Relaxed surfaces of GaMo5 (P-3m1)

Miller indices refer to the conventional cell with roughly a = 4.4 Å, c = 5.4 Å. A slab's termination, or an adsorbate's site, needn't be the most stable one. Unless it was free, the lattice is the bulk crystal's, which may come from another functional.

A (11-20) slab with H added as an adsorbate (4 Ga, 1 H and 20 Mo atoms), relaxed in r2SCAN with the first 12 atoms held:
25
Lattice="5.3784 0 0 0 7.7138 0 0 0 21.2603" pbc="T T F"
Ga 0 0 5.839
Mo 2.689 0 6.106
Mo 1.742 2.515 6.132
Mo 4.286 2.516 6.094
Mo 1.093 5.197 6.094
Mo 3.637 5.199 6.132
Ga 0 3.857 8.227
Mo 2.689 3.857 8.238
Mo 0.939 1.271 8.254
Mo 3.634 1.285 8.278
Mo 1.744 6.429 8.278
Mo 4.439 6.443 8.254
Mo 1.735 2.571 10.476
Mo 4.426 2.586 10.505
Mo 0.957 5.122 10.507
Mo 3.643 5.135 10.475
Mo 2.689 7.712 10.534
Ga 5.378 7.707 10.529
Mo 3.622 1.355 12.631
Mo 1.802 6.366 12.628
Mo 1.07 1.327 12.685
Mo 2.692 3.841 12.66
Mo 4.309 6.367 12.696
Ga 0.006 3.857 12.907
H 4.96 0.33 13.647

A (11-20) slab with H added as an adsorbate (4 Ga, 1 H and 20 Mo atoms), relaxed in r2SCAN with the first 12 atoms held:
25
Lattice="5.3784 0 0 0 7.7138 0 0 0 21.2603" pbc="T T F"
Ga 0 0 5.839
Mo 2.689 0 6.106
Mo 1.742 2.515 6.132
Mo 4.286 2.516 6.094
Mo 1.093 5.197 6.094
Mo 3.637 5.199 6.132
Ga 0 3.857 8.227
Mo 2.689 3.857 8.238
Mo 0.939 1.271 8.254
Mo 3.634 1.285 8.278
Mo 1.744 6.429 8.278
Mo 4.439 6.443 8.254
Mo 1.75 2.566 10.487
Mo 4.447 2.578 10.496
Mo 0.951 5.125 10.51
Mo 3.647 5.13 10.474
Mo 2.685 7.709 10.524
Ga 5.377 7.71 10.518
Mo 3.736 1.267 12.6
Mo 1.758 6.37 12.636
Mo 1.043 1.32 12.669
Mo 2.657 3.887 12.681
Mo 4.322 6.374 12.665
Ga 5.346 3.844 12.868
H 2.473 2.203 13.762

A (11-20) slab with H added as an adsorbate (4 Ga, 1 H and 20 Mo atoms), relaxed in r2SCAN with the first 12 atoms held:
25
Lattice="5.3784 0 0 0 7.7138 0 0 0 21.2603" pbc="T T F"
Ga 0 0 5.839
Mo 2.689 0 6.106
Mo 1.742 2.515 6.132
Mo 4.286 2.516 6.094
Mo 1.093 5.197 6.094
Mo 3.637 5.199 6.132
Ga 0 3.857 8.227
Mo 2.689 3.857 8.238
Mo 0.939 1.271 8.254
Mo 3.634 1.285 8.278
Mo 1.744 6.429 8.278
Mo 4.439 6.443 8.254
Ga 0 0 10.534
Mo 2.689 0 10.541
Mo 1.749 2.577 10.469
Mo 4.432 2.586 10.509
Mo 0.947 5.128 10.509
Mo 3.63 5.136 10.469
Mo 3.634 1.343 12.643
Mo 1.745 6.371 12.643
Mo 1.114 1.361 12.681
Mo 2.689 3.857 12.659
Mo 4.264 6.352 12.681
Ga 0 3.857 12.929
H 0 0 13.604

A (11-20) slab with N added as an adsorbate (4 Ga, 20 Mo and 1 N atoms), relaxed in r2SCAN with the first 12 atoms held:
25
Lattice="5.3784 0 0 0 7.7138 0 0 0 21.2603" pbc="T T F"
Ga 0 0 5.839
Mo 2.689 0 6.106
Mo 1.742 2.515 6.132
Mo 4.286 2.516 6.094
Mo 1.093 5.197 6.094
Mo 3.637 5.199 6.132
Ga 0 3.857 8.227
Mo 2.689 3.857 8.238
Mo 0.939 1.271 8.254
Mo 3.634 1.285 8.278
Mo 1.744 6.429 8.278
Mo 4.439 6.443 8.254
Mo 1.767 2.59 10.431
Mo 3.613 5.125 10.431
Mo 4.485 2.585 10.511
Mo 0.894 5.13 10.513
Ga 0 0.001 10.551
Mo 2.689 0.001 10.637
Mo 1.177 1.439 12.659
Mo 3.957 1.567 12.712
Mo 2.689 3.859 12.659
Mo 1.422 6.151 12.713
Mo 4.202 6.278 12.66
N 2.69 0.002 12.877
Ga 0 3.859 13.038

A (11-20) slab with N added as an adsorbate (4 Ga, 20 Mo and 1 N atoms), relaxed in r2SCAN with the first 12 atoms held:
25
Lattice="5.3784 0 0 0 7.7138 0 0 0 21.2603" pbc="T T F"
Ga 0 0 5.839
Mo 2.689 0 6.106
Mo 1.742 2.515 6.132
Mo 4.286 2.516 6.094
Mo 1.093 5.197 6.094
Mo 3.637 5.199 6.132
Ga 0 3.857 8.227
Mo 2.689 3.857 8.238
Mo 0.939 1.271 8.254
Mo 3.634 1.285 8.278
Mo 1.744 6.429 8.278
Mo 4.439 6.443 8.254
Ga 5.378 0 10.459
Mo 1.77 2.593 10.452
Mo 4.453 2.573 10.523
Mo 0.926 5.14 10.524
Mo 3.608 5.121 10.451
Mo 2.688 0 10.586
Mo 3.706 1.325 12.655
Mo 1.157 1.458 12.716
Mo 2.69 3.857 12.677
Mo 4.217 6.258 12.714
Mo 1.669 6.392 12.657
Ga 5.377 3.857 12.906
N 5.378 7.713 13.411

A (11-20) slab (4 Ga and 20 Mo atoms), relaxed in r2SCAN with the first 12 atoms held:
24
Lattice="5.3784 0 0 0 7.7138 0 0 0 21.2603" pbc="T T F"
Ga 0 0 5.839
Mo 2.689 0 6.106
Mo 1.742 2.515 6.132
Mo 4.286 2.516 6.094
Mo 1.093 5.197 6.094
Mo 3.637 5.199 6.132
Ga 0 3.857 8.227
Mo 2.689 3.857 8.238
Mo 0.939 1.271 8.254
Mo 3.634 1.285 8.278
Mo 1.744 6.429 8.278
Mo 4.439 6.443 8.254
Ga 0 0 10.542
Mo 2.689 0 10.522
Mo 1.744 2.571 10.48
Mo 4.437 2.586 10.504
Mo 0.941 5.128 10.504
Mo 3.634 5.143 10.48
Mo 3.648 1.341 12.631
Mo 1.731 6.374 12.631
Mo 1.106 1.344 12.67
Mo 2.689 3.857 12.651
Mo 4.273 6.371 12.67
Ga 0 3.857 12.927

A (11-20) slab (4 Ga and 20 Mo atoms), relaxed in HSE06+D4 with the first 12 atoms held:
24
Lattice="5.3784 0 0 0 7.7138 0 0 0 21.2603" pbc="T T F"
Ga 0 0 5.839
Mo 2.689 0 6.106
Mo 1.742 2.515 6.132
Mo 4.286 2.516 6.094
Mo 1.093 5.197 6.094
Mo 3.637 5.199 6.132
Ga 0 3.857 8.227
Mo 2.689 3.857 8.238
Mo 0.939 1.271 8.254
Mo 3.634 1.285 8.278
Mo 1.744 6.429 8.278
Mo 4.439 6.443 8.254
Mo 1.736 2.58 10.433
Mo 3.643 5.134 10.433
Ga 0 0 10.476
Mo 2.689 0 10.489
Mo 4.438 2.581 10.457
Mo 0.941 5.132 10.457
Mo 3.628 1.366 12.542
Mo 1.751 6.348 12.542
Mo 1.112 1.35 12.587
Mo 2.689 3.857 12.573
Mo 4.266 6.364 12.587
Ga 0 3.857 12.816

A (11-20) slab with H added as an adsorbate (4 Ga, 1 H and 20 Mo atoms), relaxed in HSE06+D4 with the first 12 atoms held:
25
Lattice="5.3784 0 0 0 7.7138 0 0 0 21.2603" pbc="T T F"
Ga 0 0 5.839
Mo 2.689 0 6.106
Mo 1.742 2.515 6.132
Mo 4.286 2.516 6.094
Mo 1.093 5.197 6.094
Mo 3.637 5.199 6.132
Ga 0 3.857 8.227
Mo 2.689 3.857 8.238
Mo 0.939 1.271 8.254
Mo 3.634 1.285 8.278
Mo 1.744 6.429 8.278
Mo 4.439 6.443 8.254
Mo 1.734 2.582 10.426
Mo 3.65 5.125 10.426
Mo 2.687 0 10.496
Mo 4.435 2.581 10.461
Mo 0.955 5.125 10.462
Ga 5.376 7.703 10.472
Mo 3.625 1.372 12.536
Mo 1.816 6.356 12.541
Mo 1.078 1.322 12.594
Mo 2.69 3.841 12.579
Mo 4.291 6.369 12.612
Ga 0.001 3.854 12.805
H 4.977 0.334 13.527

A (11-20) slab with H added as an adsorbate (4 Ga, 1 H and 20 Mo atoms), relaxed in HSE06+D4 with the first 12 atoms held:
25
Lattice="5.3784 0 0 0 7.7138 0 0 0 21.2603" pbc="T T F"
Ga 0 0 5.839
Mo 2.689 0 6.106
Mo 1.742 2.515 6.132
Mo 4.286 2.516 6.094
Mo 1.093 5.197 6.094
Mo 3.637 5.199 6.132
Ga 0 3.857 8.227
Mo 2.689 3.857 8.238
Mo 0.939 1.271 8.254
Mo 3.634 1.285 8.278
Mo 1.744 6.429 8.278
Mo 4.439 6.443 8.254
Mo 1.751 2.572 10.433
Mo 4.45 2.572 10.447
Mo 3.655 5.126 10.427
Mo 0.954 5.122 10.461
Ga 0.003 7.705 10.469
Mo 2.685 7.712 10.484
Mo 3.74 1.253 12.512
Mo 1.067 1.344 12.576
Mo 2.636 3.875 12.591
Mo 1.777 6.314 12.563
Mo 4.294 6.38 12.592
Ga 5.328 3.85 12.781
H 2.476 2.187 13.665

A (11-20) slab with N added as an adsorbate (4 Ga, 20 Mo and 1 N atoms), relaxed in HSE06+D4 with the first 12 atoms held:
25
Lattice="5.3784 0 0 0 7.7138 0 0 0 21.2603" pbc="T T F"
Ga 0 0 5.839
Mo 2.689 0 6.106
Mo 1.742 2.515 6.132
Mo 4.286 2.516 6.094
Mo 1.093 5.197 6.094
Mo 3.637 5.199 6.132
Ga 0 3.857 8.227
Mo 2.689 3.857 8.238
Mo 0.939 1.271 8.254
Mo 3.634 1.285 8.278
Mo 1.744 6.429 8.278
Mo 4.439 6.443 8.254
Mo 1.769 2.596 10.402
Mo 3.609 5.118 10.402
Ga 0 0 10.503
Mo 4.486 2.584 10.452
Mo 0.893 5.13 10.452
Mo 2.689 0 10.581
Mo 1.17 1.422 12.577
Mo 3.946 1.564 12.613
Mo 2.689 3.857 12.564
Mo 1.433 6.15 12.613
Mo 4.208 6.292 12.577
N 2.689 0 12.774
Ga 0 3.857 12.918
